Relaxed point defects in MgGaAlO4 (P4122)

Each is one defect in a periodic cell, named by the atoms that it adds and removes. Nearby atoms may have rearranged, and its site needn't be the most stable one. Unless it was free, the lattice is the bulk crystal's, which may come from another functional.

Al in place of one Ga atom (Al17Ga15Mg16O64, charge +2), loosely relaxed in r2SCAN:
112
Lattice="5.7693 5.7693 -8.1071 5.7693 -5.7693 -8.1071 -5.7693 5.7693 -8.1071" pbc="T T T"
O 4.168 5.616 -20.305
Mg 5.695 4.331 -20.209
O 7.296 3.042 -20.135
Ga 4.133 7.21 -19.438
O 2.806 4.236 -18.365
O 5.867 1.512 -18.254
Al 7.18 2.844 -18.219
O 5.901 4.239 -18.196
O 2.796 1.521 -18.104
O 8.561 1.515 -18.123
O 2.826 7.297 -18.136
Ga 4.297 4.283 -17.213
O 1.524 2.801 -16.331
O 7.285 2.779 -16.33
O 4.296 5.901 -16.268
O 1.555 8.568 -16.344
O 1.523 0.098 -16.185
O 4.215 0.086 -16.208
O 7.284 0.091 -16.206
O 10.012 0.115 -16.23
Mg 0.002 1.434 -16.211
Al 2.864 1.421 -16.203
Mg 5.748 1.409 -16.196
Al 8.647 1.418 -16.215
O 1.558 5.896 -16.215
Mg 0.017 7.21 -16.22
Al 2.909 7.201 -16.225
O 4.22 2.775 -16.066
Ga 1.475 4.331 -15.226
Ga 7.232 4.275 -15.177
Ga 1.458 10.064 -15.195
O 8.729 1.531 -14.312
O 2.992 7.303 -14.316
Mg 4.277 -0.012 -14.166
Mg 10.094 -0.002 -14.21
O 2.866 1.523 -14.241
O 5.608 1.502 -14.151
O -0.101 1.571 -14.162
Al 4.325 2.883 -14.173
O 5.659 4.223 -14.203
O -0.096 4.251 -14.221
Mg -1.424 5.781 -14.187
Mg 4.35 5.76 -14.186
O -0.097 7.319 -14.176
Al -1.425 8.66 -14.178
O 2.979 4.258 -14.08
O -0.088 10.038 -14.15
O 2.933 -1.54 -13.984
Ga 7.203 1.457 -13.192
Al 1.391 1.731 -13.242
Ga 1.471 7.258 -13.189
O -1.523 2.993 -12.314
O 4.244 2.966 -12.28
O -1.539 8.729 -12.28
Al 8.618 -1.463 -12.182
Mg 5.79 -1.443 -12.165
O 7.277 -0.113 -12.184
Mg 5.782 4.322 -12.161
Mg 0.004 4.374 -12.175
Al 2.91 4.391 -12.182
O 1.542 5.703 -12.172
O 4.265 5.651 -12.151
Al 3.043 -1.661 -12.103
O 4.125 -0.153 -12.117
O 1.567 3.064 -12.085
O -1.526 5.663 -12.144
O 7.297 -2.808 -12.032
O 7.313 2.959 -12.046
O 1.011 0.499 -11.837
Ga 4.32 1.458 -11.155
Ga -1.483 7.227 -11.14
Ga 4.336 7.169 -11.1
O 0.28 1.297 -10.741
O 2.829 -1.573 -10.263
O -2.957 4.233 -10.266
O 2.839 4.27 -10.266
O 5.89 1.523 -10.161
Al 1.571 2.933 -10.186
O 5.896 -4.253 -10.129
Al 7.208 -2.893 -10.128
O 5.885 -1.533 -10.125
Mg 7.21 -0.009 -10.139
Al 7.204 2.891 -10.141
O 0.117 4.123 -10.135
O 5.893 4.235 -10.12
Mg -4.322 5.76 -10.126
Mg 1.425 5.757 -10.131
Mg 1.569 -0.124 -9.965
O 2.806 1.516 -10.008
Ga 4.351 -1.473 -9.092
Ga -1.465 4.292 -9.124
Ga 4.339 4.314 -9.113
O 1.502 2.757 -8.292
O 1.541 0.113 -8.051
O 4.249 0.116 -8.132
Al 2.916 1.445 -8.088
O 4.236 -2.977 -7.989
Mg 0.047 1.415 -7.968
O -1.482 2.77 -7.997
O 4.253 2.809 -7.98
Ga 1.445 4.287 -7.108
O 2.979 1.533 -6.206
Al 4.324 -2.86 -6.11
Al -1.403 2.86 -6.084
O -0.129 4.231 -6.096
O 2.975 -1.513 -5.966
O -0.091 1.516 -6.029
O 2.952 4.221 -5.982
Ga 1.49 1.452 -5.045
O -1.449 2.886 -4.168
Al 2.885 -1.419 -4.062
O 1.536 -0.12 -4.065

Mg in place of one Al atom (Al15Ga16Mg17O64, charge +1), relaxed in r2SCAN:
112
Lattice="5.7693 5.7693 -8.1071 5.7693 -5.7693 -8.1071 -5.7693 5.7693 -8.1071" pbc="T T T"
Mg 4.347 5.783 -22.313
Mg 5.774 4.341 -20.27
O 4.25 5.658 -20.282
O 7.286 2.958 -20.129
Ga 4.304 7.213 -19.278
O 2.809 4.262 -18.382
O 5.841 1.529 -18.205
O 2.784 1.568 -18.209
Al 7.197 2.901 -18.235
O 5.883 4.251 -18.24
O 8.559 1.533 -18.107
O 2.806 7.285 -18.131
Ga 4.319 4.335 -17.242
O 1.401 2.896 -16.376
O 1.541 8.512 -16.355
O 7.327 2.842 -16.335
O 7.261 0.143 -16.183
O 10.044 0.143 -16.246
Al 8.652 1.457 -16.214
Mg 5.843 1.583 -16.176
Mg 2.883 1.698 -16.215
O 1.522 5.878 -16.212
O 4.244 5.877 -16.217
Al 2.883 7.147 -16.214
O 4.365 2.895 -16.053
Ga 1.448 4.336 -15.186
Ga 1.515 9.846 -15.091
O 8.745 1.533 -14.321
O 2.96 7.285 -14.298
O -0.074 1.528 -14.224
O 5.626 1.498 -14.191
O 2.982 1.567 -14.221
Al -1.43 2.901 -14.194
Al 4.335 2.909 -14.153
O 5.676 4.247 -14.162
O -0.116 4.251 -14.188
Mg -1.429 5.78 -14.189
Mg 4.34 5.764 -14.171
O -0.094 7.317 -14.178
O -0.088 10.026 -14.236
O 8.747 -1.512 -14.087
Mg 4.246 0.019 -14.106
O 2.978 -1.58 -13.985
O 2.957 4.261 -14.046
Ga 7.224 1.457 -13.195
Ga 1.463 7.213 -13.151
Ga 1.467 1.484 -13.146
O 4.259 -2.81 -12.257
O -1.519 2.959 -12.3
O -1.515 8.76 -12.314
Mg 5.766 -1.421 -12.181
Al 8.656 -1.422 -12.18
O 1.526 -0.11 -12.173
O 7.299 -0.108 -12.2
O 4.249 2.993 -12.249
Mg -0.008 4.341 -12.158
O 7.286 -2.776 -12.073
Al 2.888 -1.445 -12.112
O 4.231 -0.115 -12.11
O 7.276 2.959 -12.065
Al 2.88 4.347 -12.142
Mg 5.769 4.348 -12.141
O -1.528 5.66 -12.148
O 1.516 5.658 -12.146
O 4.237 5.662 -12.122
O 1.512 2.991 -12.007
Ga -1.469 7.253 -11.175
Ga 4.291 1.471 -11.137
O -2.982 4.189 -10.337
Al 7.201 -2.861 -10.168
O 2.79 -1.519 -10.248
O 5.86 -1.522 -10.16
Mg 7.196 -0.005 -10.151
O 5.875 1.535 -10.159
Al 7.191 2.864 -10.162
O 2.788 4.257 -10.235
Mg -4.25 5.789 -10.215
O 5.909 -4.271 -10.131
Mg 1.427 0.011 -10.133
O 0.091 1.548 -10.143
Al 1.433 2.889 -10.118
O 0.085 4.257 -10.085
O 5.926 4.278 -10.072
Mg 1.419 5.783 -10.115
O 2.787 1.537 -10.003
Ga -1.519 4.077 -9.231
Ga 4.308 -1.433 -9.135
Ga 4.314 4.317 -9.123
O 1.518 2.808 -8.222
Mg 5.694 -4.188 -8.145
O 1.527 0.125 -8.09
O 4.239 0.125 -8.125
Mg 0.004 1.423 -8.093
Al 2.883 1.44 -8.107
Mg 5.762 1.423 -8.121
O -3.652 5.567 -8.121
O -2.124 5.566 -8.093
O 4.209 -2.928 -7.986
O -1.544 2.743 -7.967
O 4.249 2.808 -7.992
Ga 1.459 -1.432 -7.08
Ga 1.452 4.317 -7.092
O 2.979 1.537 -6.21
O -0.109 1.535 -6.055
Al -1.425 2.864 -6.053
Al 4.333 2.889 -6.096
O -0.16 4.279 -6.143
O 2.977 -1.519 -5.967
Ga 1.474 1.471 -5.076
Al 2.878 -1.445 -4.103
O 1.535 -0.116 -4.105
Ga -1.458 1.457 -3.02

One interstitial Mg atom (Al16Ga16Mg17O64), loosely relaxed in r2SCAN:
113
Lattice="5.7693 5.7693 -8.1071 5.7693 -5.7693 -8.1071 -5.7693 5.7693 -8.1071" pbc="T T T"
Mg 5.731 4.315 -20.301
O 4.208 5.654 -20.265
O 7.249 2.937 -20.187
Ga 4.305 7.219 -19.258
O 2.757 4.212 -18.381
Al 7.133 2.84 -18.277
O 2.833 1.467 -18.167
O 5.867 1.495 -18.246
O 5.82 4.203 -18.249
Al 1.444 8.634 -18.239
O 8.57 1.541 -18.103
O 2.807 7.283 -18.125
Ga 4.252 4.282 -17.22
O 1.515 2.655 -16.445
O 7.312 2.798 -16.352
O 1.503 5.836 -16.275
O 1.54 8.545 -16.339
O 1.546 0.049 -16.214
O 4.24 0.112 -16.228
O 7.294 0.114 -16.162
O 9.995 0.112 -16.238
Al 2.871 1.424 -16.222
Mg 5.755 1.438 -16.206
Al 8.651 1.431 -16.224
O 4.237 5.857 -16.231
Al 2.92 7.213 -16.227
O 4.233 2.788 -16.084
Mg 0.404 4.139 -16.137
Ga 7.231 4.288 -15.194
Ga 1.456 10.045 -15.196
O 3.111 7.364 -14.366
O 2.97 1.516 -14.312
O 8.743 1.543 -14.333
Ga 1.614 5.266 -14.33
Mg 4.325 0.001 -14.187
Mg 10.09 0.003 -14.192
O -0.125 1.526 -14.199
O 5.657 1.519 -14.167
Al -1.436 2.87 -14.165
Al 4.334 2.871 -14.173
O -0.123 4.224 -14.219
O 5.685 4.217 -14.189
Mg 4.407 5.781 -14.152
O -0.263 7.379 -14.205
O -0.145 10.025 -14.238
O 3.089 4.219 -13.937
Ga 1.457 1.471 -13.202
Ga 7.228 1.452 -13.183
Ga 1.411 7.194 -13.2
O 4.229 -2.798 -12.277
O -1.515 2.955 -12.282
O -1.571 8.739 -12.292
Al 2.836 -1.453 -12.23
Mg 5.743 -1.454 -12.15
Al 8.634 -1.445 -12.166
O 1.489 -0.129 -12.223
O 7.275 -0.129 -12.188
O 4.28 2.93 -12.236
Al -2.872 4.318 -12.16
O 4.216 -0.143 -12.122
Mg 0.013 4.309 -12.092
Mg 5.792 4.302 -12.15
O -1.511 5.629 -12.147
O 4.285 5.63 -12.1
O 7.267 -2.809 -12.044
O 1.543 2.925 -12.013
O 7.316 2.944 -12.038
Al 2.946 4.296 -12.041
O 1.576 5.554 -11.936
Ga -1.443 7.216 -11.178
Ga 4.287 7.216 -11.161
Ga 4.3 1.432 -11.128
O 2.66 -1.545 -10.349
O -2.962 4.216 -10.269
Al 7.24 -2.996 -10.182
Mg 1.357 -0.016 -10.175
Mg 7.219 0.012 -10.179
O 0.096 1.507 -10.152
O 2.829 4.167 -10.179
O 5.882 1.512 -10.148
Al 1.429 2.849 -10.12
O 0.116 4.2 -10.073
O 5.903 4.213 -10.104
Mg -4.315 5.731 -10.143
O 5.819 -1.547 -10.034
O 2.784 1.461 -10.003
Mg 1.441 5.719 -10.042
Ga 4.066 -1.456 -9.257
Ga -1.467 4.314 -9.122
Ga 4.338 4.287 -9.104
O 1.514 2.765 -8.226
Mg 5.789 -4.437 -8.14
O 4.264 0.037 -8.148
O 1.535 0.068 -8.119
Mg -0.003 1.409 -8.112
Al 2.865 1.408 -8.115
Mg 5.76 1.469 -8.104
O 4.313 -2.908 -8.024
O -1.486 2.81 -8.028
O 4.203 2.779 -8.008
Ga 1.441 4.281 -7.104
O 2.922 1.51 -6.227
Mg 4.3 0.019 -6.053
O -0.069 1.535 -6.073
Al -1.4 2.891 -6.108
Al 4.275 2.902 -6.106
O -0.115 4.244 -6.091
O 2.977 -1.544 -5.96
O -2.795 4.247 -5.978
O 2.944 4.243 -5.966
Ga 1.462 1.436 -5.059
O 1.548 -0.141 -4.075
O 0.107 1.478 -2.093

Mg in place of one Ga atom (Al16Ga15Mg17O64, charge +1), loosely relaxed in r2SCAN:
112
Lattice="5.7693 5.7693 -8.1071 5.7693 -5.7693 -8.1071 -5.7693 5.7693 -8.1071" pbc="T T T"
O 4.142 5.62 -20.302
Mg 5.691 4.369 -20.193
O 7.293 3.06 -20.14
Ga 4.153 7.213 -19.428
O 2.799 4.239 -18.37
O 5.876 1.515 -18.27
Al 7.177 2.849 -18.226
Al 1.438 2.875 -18.231
O 5.899 4.231 -18.184
O 2.798 1.521 -18.112
O 8.557 1.523 -18.133
O 2.82 7.295 -18.135
Ga 4.295 4.289 -17.222
O 1.529 2.801 -16.339
O 7.286 2.785 -16.342
O 4.288 5.901 -16.265
O 1.551 8.568 -16.338
O 1.532 0.096 -16.195
O 4.243 0.079 -16.244
O 7.284 0.094 -16.215
O 10 0.116 -16.244
Mg -0.002 1.433 -16.196
Al 2.89 1.422 -16.198
Mg 5.757 1.416 -16.21
Al 8.645 1.424 -16.222
O 1.554 5.889 -16.209
Mg 0.017 7.208 -16.215
Al 2.904 7.197 -16.225
O 4.254 2.793 -16.107
Ga 1.477 4.312 -15.211
Ga 7.231 4.264 -15.171
Ga 1.455 10.078 -15.192
O 3.014 1.52 -14.349
O 8.692 1.533 -14.326
O 2.99 7.304 -14.317
Mg 4.296 -0.001 -14.189
Mg 10.084 0.01 -14.216
O -0.218 1.545 -14.232
O 5.645 1.504 -14.169
Al 4.321 2.857 -14.192
O 5.658 4.219 -14.202
O -0.1 4.251 -14.221
Mg -1.42 5.772 -14.183
Mg 4.344 5.751 -14.186
O -0.098 7.319 -14.172
Al -1.42 8.664 -14.171
O 2.981 4.254 -14.076
O -0.091 10.038 -14.145
O 2.94 -1.537 -13.992
Mg 1.416 1.693 -13.267
Ga 7.206 1.457 -13.189
Ga 1.47 7.268 -13.185
O -1.53 2.993 -12.307
O 4.255 2.962 -12.281
O -1.538 8.736 -12.276
Al 8.611 -1.461 -12.182
Mg 5.784 -1.442 -12.168
O 7.266 -0.116 -12.181
Mg 0.022 4.349 -12.171
Mg 5.778 4.314 -12.162
Al 2.899 4.374 -12.168
O 4.264 5.647 -12.15
O 1.545 5.725 -12.171
Al 3.041 -1.647 -12.109
O 4.129 -0.15 -12.122
O -1.521 5.657 -12.142
O 7.291 -2.811 -12.034
O 7.31 2.957 -12.041
O 1.579 3.123 -11.998
O 0.955 0.456 -11.726
Ga 4.307 1.464 -11.157
Ga -1.478 7.225 -11.143
Ga 4.333 7.165 -11.101
O 0.242 1.292 -10.651
O 2.832 -1.567 -10.27
O -2.96 4.23 -10.266
O 5.884 1.522 -10.157
Al 1.572 2.942 -10.188
O 2.855 4.289 -10.232
O 5.895 -4.253 -10.131
O 5.882 -1.532 -10.13
Mg 7.206 -0.009 -10.137
Al 7.203 2.889 -10.14
O 0.116 4.141 -10.112
O 5.897 4.234 -10.117
Mg -4.32 5.76 -10.124
Mg 1.427 5.757 -10.135
O 2.812 1.515 -9.989
Mg 1.57 -0.129 -9.943
Ga 4.349 -1.468 -9.096
Ga -1.463 4.289 -9.131
Ga 4.345 4.315 -9.104
O 1.504 2.757 -8.283
O 4.251 0.117 -8.128
Al 2.918 1.449 -8.082
O 4.214 -2.965 -8.013
O 1.544 0.112 -8.033
Mg 0.042 1.412 -7.989
O -1.488 2.767 -7.999
O 4.259 2.809 -7.968
Ga 1.445 4.294 -7.118
O 2.983 1.531 -6.198
Al 4.329 -2.886 -6.117
Al -1.406 2.86 -6.089
O -0.127 4.227 -6.099
O 2.976 -1.518 -5.963
O -0.095 1.513 -6.037
O 2.947 4.22 -5.981
Ga 1.485 1.449 -5.05
O -1.454 2.888 -4.172
Al 2.89 -1.427 -4.061
O 1.536 -0.122 -4.067

Mg in place of one Ga atom (Al16Ga15Mg17O64, charge +3), loosely relaxed in r2SCAN:
112
Lattice="5.7693 5.7693 -8.1071 5.7693 -5.7693 -8.1071 -5.7693 5.7693 -8.1071" pbc="T T T"
Mg 5.681 4.26 -20.277
O 7.309 3.048 -20.161
O 4.179 5.628 -20.239
Ga 4.29 7.227 -19.274
O 2.781 4.231 -18.37
O 5.898 1.563 -18.276
O 5.9 4.289 -18.277
Al 7.2 2.907 -18.238
O 2.795 1.518 -18.123
O 8.595 1.563 -18.111
O 2.798 7.296 -18.121
Ga 4.305 4.335 -17.273
O 4.272 0.111 -16.281
Al 2.94 1.453 -16.253
O 1.516 2.773 -16.328
O 7.335 2.826 -16.342
O 1.529 8.564 -16.333
O 1.532 0.116 -16.163
O 7.334 0.129 -16.182
O 10.064 0.133 -16.176
Mg 5.8 1.446 -16.229
Al 8.677 1.43 -16.214
O 4.31 2.842 -16.163
O 1.524 5.87 -16.191
O 4.236 5.886 -16.243
Al 2.879 7.203 -16.219
Ga 1.458 4.296 -15.212
Ga 7.182 4.328 -15.211
Ga 1.456 10.058 -15.184
O 3.168 1.534 -14.462
O 8.827 1.538 -14.291
Al 4.406 2.89 -14.251
O 2.974 7.305 -14.314
Mg 10.055 -0.084 -14.171
Mg 4.367 -0.002 -14.221
O 5.734 1.535 -14.19
O -0.126 4.127 -14.196
O 5.648 4.25 -14.19
Mg -1.438 5.784 -14.178
Mg 4.319 5.76 -14.194
O -0.116 7.279 -14.166
O -0.137 9.947 -14.215
O 2.955 -1.527 -14.02
O 2.938 4.205 -14.046
O 0.313 0.965 -13.635
Ga 7.265 1.465 -13.161
Ga 1.463 7.266 -13.192
Mg 2.014 1.849 -13.073
O 0.984 0.233 -12.626
O 4.183 2.919 -12.302
O -1.533 2.957 -12.328
O -1.56 8.707 -12.288
Al 8.613 -1.461 -12.162
Mg 5.78 -1.432 -12.171
O 4.107 -0.106 -12.155
O 7.279 -0.112 -12.182
Mg 5.758 4.313 -12.154
O 4.247 5.645 -12.153
O 1.531 5.737 -12.163
Al 3.031 -1.624 -12.149
Mg -0.005 4.358 -12.136
Al 2.878 4.405 -12.112
O -1.54 5.65 -12.143
O 7.281 -2.807 -12.043
O 7.301 2.973 -12.036
O 1.525 3.169 -11.896
Ga 4.323 1.457 -11.108
Ga -1.465 7.219 -11.139
Ga 4.325 7.185 -11.139
O 2.784 -1.484 -10.299
O -2.972 4.236 -10.255
O 5.896 -4.253 -10.173
O 0.116 1.534 -10.188
O 2.84 4.311 -10.192
Al 7.202 -2.888 -10.15
O 5.861 -1.538 -10.131
Mg 7.206 -0.009 -10.13
O 5.886 1.517 -10.143
Al 1.443 2.948 -10.098
Al 7.205 2.879 -10.128
O 5.886 4.233 -10.106
O 0.104 4.275 -10.074
Mg 1.441 5.798 -10.123
Mg 1.422 0.01 -10.025
O 2.77 1.517 -10.03
Ga 4.313 -1.46 -9.12
Ga -1.475 4.294 -9.121
Ga 4.334 4.308 -9.08
Mg 5.784 -4.341 -8.219
O 1.519 2.798 -8.229
O 1.514 0.129 -8.072
O 4.227 0.095 -8.117
Mg -0.009 1.448 -8.101
Al 2.877 1.438 -8.095
Mg 5.766 1.433 -8.104
O -1.534 2.798 -7.986
O 4.233 2.779 -7.987
O 4.286 -2.987 -7.941
Ga 1.45 4.306 -7.1
O 2.96 1.514 -6.204
Al 4.143 -2.729 -6.094
O -0.11 1.514 -6.077
Al -1.404 2.862 -6.103
Al 4.307 2.85 -6.087
O -0.121 4.237 -6.098
O 2.942 4.215 -5.957
O 2.9 -1.453 -5.948
Ga 1.454 1.456 -5.069
O -1.456 2.908 -4.185
O 1.511 -0.106 -4.058
Al 2.857 -1.405 -4.03
Mg 1.443 -0.008 -2.035

Mg in place of one Ga atom (Al16Ga15Mg17O64, atomic moments summing to 0.9 μB), relaxed in r2SCAN:
112
Lattice="5.7693 5.7693 -8.1071 5.7693 -5.7693 -8.1071 -5.7693 5.7693 -8.1071" pbc="T T T"
Mg 4.332 5.771 -22.297
Mg 5.778 4.321 -20.263
O 4.241 5.66 -20.251
O 7.293 2.941 -20.139
O 2.798 4.245 -18.373
O 5.878 1.526 -18.255
Al 7.2 2.879 -18.238
O 5.882 4.234 -18.227
O 2.797 1.528 -18.118
O 8.563 1.52 -18.112
O 2.8 7.296 -18.122
Ga 4.308 4.312 -17.238
O 1.529 2.802 -16.344
O 7.292 2.793 -16.336
O 1.528 8.566 -16.337
O 1.534 0.109 -16.199
O 4.247 0.1 -16.245
O 7.298 0.107 -16.192
O 10.002 0.106 -16.23
Mg -0.004 1.442 -16.205
Al 2.898 1.44 -16.208
Mg 5.768 1.435 -16.216
Al 8.651 1.435 -16.215
O 1.53 5.875 -16.199
O 4.24 5.881 -16.236
Mg 0.002 7.202 -16.215
Al 2.885 7.198 -16.216
O 4.263 2.813 -16.117
Ga 1.467 4.298 -15.195
Ga 7.231 4.299 -15.201
O 3.04 1.533 -14.364
O 8.721 1.527 -14.313
O 2.972 7.291 -14.315
Mg 4.323 -0.002 -14.195
O -0.187 1.543 -14.214
O 5.67 1.524 -14.172
Al -1.433 2.885 -14.195
Al 4.329 2.879 -14.2
O -0.11 4.247 -14.208
O 5.659 4.237 -14.204
Mg -1.436 5.767 -14.186
Mg 4.333 5.763 -14.188
O -0.112 7.299 -14.174
Al -1.429 8.652 -14.185
O -0.106 10.01 -14.201
O 8.739 -1.53 -14.062
O 2.971 4.247 -14.065
Mg 1.468 1.477 -13.177
Ga 7.232 1.468 -13.168
Ga 1.464 7.223 -13.18
O -1.535 2.976 -12.282
O 4.246 2.97 -12.286
O -1.526 8.737 -12.283
Al 2.871 -1.462 -12.152
Mg 5.767 -1.446 -12.164
Al 8.656 -1.441 -12.163
O 7.299 -0.112 -12.177
Mg 0.009 4.328 -12.157
Al 2.869 4.331 -12.152
Mg 5.764 4.333 -12.162
O 1.528 5.672 -12.172
O 1.56 -0.175 -12.138
O 4.229 -0.109 -12.143
O -1.53 5.66 -12.143
O 4.237 5.657 -12.144
O 7.295 -2.8 -12.039
O 1.537 3.032 -11.987
O 7.294 2.972 -12.034
Ga -1.455 1.472 -11.152
Ga 4.295 1.474 -11.148
Ga -1.464 7.229 -11.143
Ga 4.299 7.225 -11.142
O -2.975 4.239 -10.26
O 2.808 -1.549 -10.248
O 5.877 1.527 -10.156
O 2.814 4.26 -10.235
O 5.877 -4.24 -10.149
Al 7.2 -2.887 -10.133
O 5.88 -1.526 -10.123
Mg 1.443 -0.009 -10.139
Mg 7.206 0 -10.132
O 0.113 1.525 -10.149
Al 1.433 2.897 -10.148
Al 7.199 2.885 -10.133
O 0.102 4.247 -10.102
O 5.883 4.239 -10.116
Mg 1.433 5.765 -10.132
O 2.801 1.526 -10.004
Ga 4.307 -1.464 -9.119
Ga -1.469 4.294 -9.124
Ga 4.312 4.301 -9.117
O 1.529 2.793 -8.231
O 1.531 0.106 -8.091
O 4.241 0.112 -8.124
Mg 0.002 1.433 -8.111
Al 2.884 1.43 -8.105
O 4.223 -2.964 -7.996
O -1.527 2.79 -7.985
O 4.247 2.795 -7.979
Ga -4.298 4.308 -7.09
Ga 1.463 4.298 -7.096
O 2.971 1.527 -6.202
O -0.109 1.527 -6.065
Al -1.432 2.878 -6.083
O -0.11 4.236 -6.094
O 2.966 -1.525 -5.957
O -2.794 4.226 -5.954
Ga 1.464 1.46 -5.067
O -1.527 2.963 -4.176
Al 2.886 -1.43 -4.056
O 1.528 -0.112 -4.069
Mg 1.436 0.001 -2.024

Mg in place of one Ga atom (Al16Ga15Mg17O64, charge +2, atomic moments summing to 0.9 μB), loosely relaxed in r2SCAN:
112
Lattice="5.7693 5.7693 -8.1071 5.7693 -5.7693 -8.1071 -5.7693 5.7693 -8.1071" pbc="T T T"
Mg 5.676 4.252 -20.269
O 7.311 3.049 -20.16
O 4.189 5.63 -20.248
Ga 4.295 7.224 -19.264
O 2.783 4.234 -18.37
O 5.9 1.568 -18.277
O 5.903 4.288 -18.272
Al 7.199 2.905 -18.239
Mg 1.441 5.762 -18.237
O 2.795 1.518 -18.121
O 8.599 1.565 -18.113
O 2.797 7.293 -18.12
Ga 4.306 4.337 -17.265
O 4.269 0.107 -16.28
O 1.512 2.776 -16.33
O 7.334 2.829 -16.342
O 1.525 8.562 -16.332
O 1.513 0.119 -16.166
O 7.336 0.135 -16.183
O 10.064 0.138 -16.176
Al 2.932 1.433 -16.245
Mg 5.791 1.438 -16.234
Al 8.676 1.43 -16.215
O 4.305 2.84 -16.169
O 1.52 5.87 -16.191
O 4.236 5.887 -16.24
Mg 0.001 7.2 -16.206
Al 2.879 7.199 -16.218
Ga 1.463 4.296 -15.211
Ga 7.175 4.33 -15.209
Ga 1.452 10.064 -15.193
O 3.168 1.53 -14.459
O 8.826 1.541 -14.294
Al 4.402 2.881 -14.26
O 2.971 7.306 -14.311
Mg 10.045 -0.086 -14.176
Mg 4.361 -0.003 -14.236
O 5.737 1.534 -14.192
O -0.129 4.126 -14.203
O 5.641 4.247 -14.192
Mg -1.435 5.79 -14.171
Mg 4.313 5.762 -14.195
O -0.118 7.283 -14.166
O -0.138 9.957 -14.205
O 2.949 -1.525 -14.018
O 2.941 4.203 -14.044
O 0.35 0.961 -13.602
Ga 7.261 1.461 -13.159
Ga 1.46 7.262 -13.194
Mg 2.073 1.861 -13.042
O 1.005 0.243 -12.624
O -1.531 2.949 -12.333
O 4.175 2.911 -12.306
O -1.562 8.706 -12.285
Al 8.618 -1.455 -12.163
Mg 5.786 -1.429 -12.181
O 4.104 -0.105 -12.157
O 7.279 -0.114 -12.18
Mg 5.754 4.308 -12.153
O 4.246 5.638 -12.155
O 1.528 5.738 -12.163
Al 3.03 -1.624 -12.148
Mg -0.007 4.355 -12.132
Al 2.868 4.411 -12.107
O -1.539 5.645 -12.143
O 7.282 -2.803 -12.043
O 7.299 2.97 -12.037
O 1.52 3.175 -11.9
Ga 4.33 1.457 -11.103
Ga -1.464 7.212 -11.136
Ga 4.324 7.178 -11.146
O 2.789 -1.484 -10.297
O -2.974 4.232 -10.256
O 5.895 -4.252 -10.181
Al 7.21 -2.891 -10.151
O 0.118 1.524 -10.182
O 2.84 4.31 -10.187
O 5.864 -1.537 -10.137
O 5.888 1.515 -10.141
Al 1.427 2.947 -10.106
Al 7.207 2.879 -10.127
O 5.883 4.229 -10.11
O 0.102 4.276 -10.076
Mg -4.325 5.753 -10.133
Mg 1.435 5.795 -10.123
Mg 1.42 0.011 -10.011
O 2.774 1.515 -10.033
Ga 4.322 -1.449 -9.122
Ga -1.471 4.301 -9.123
Ga 4.336 4.31 -9.082
Mg 5.78 -4.339 -8.237
O 1.52 2.8 -8.232
O 1.514 0.132 -8.067
O 4.226 0.1 -8.114
Al 2.875 1.444 -8.095
Mg -0.016 1.452 -8.111
O -1.538 2.799 -7.987
O 4.235 2.782 -7.984
O 4.283 -2.98 -7.948
Ga 1.446 4.311 -7.108
O 2.96 1.517 -6.203
Al 4.142 -2.728 -6.098
O -0.112 1.516 -6.079
Al -1.409 2.863 -6.113
Al 4.31 2.852 -6.083
O -0.124 4.236 -6.102
O 2.903 -1.457 -5.952
O 2.94 4.217 -5.959
Ga 1.451 1.452 -5.067
O -1.461 2.913 -4.184
O 1.509 -0.113 -4.056
Al 2.858 -1.407 -4.024
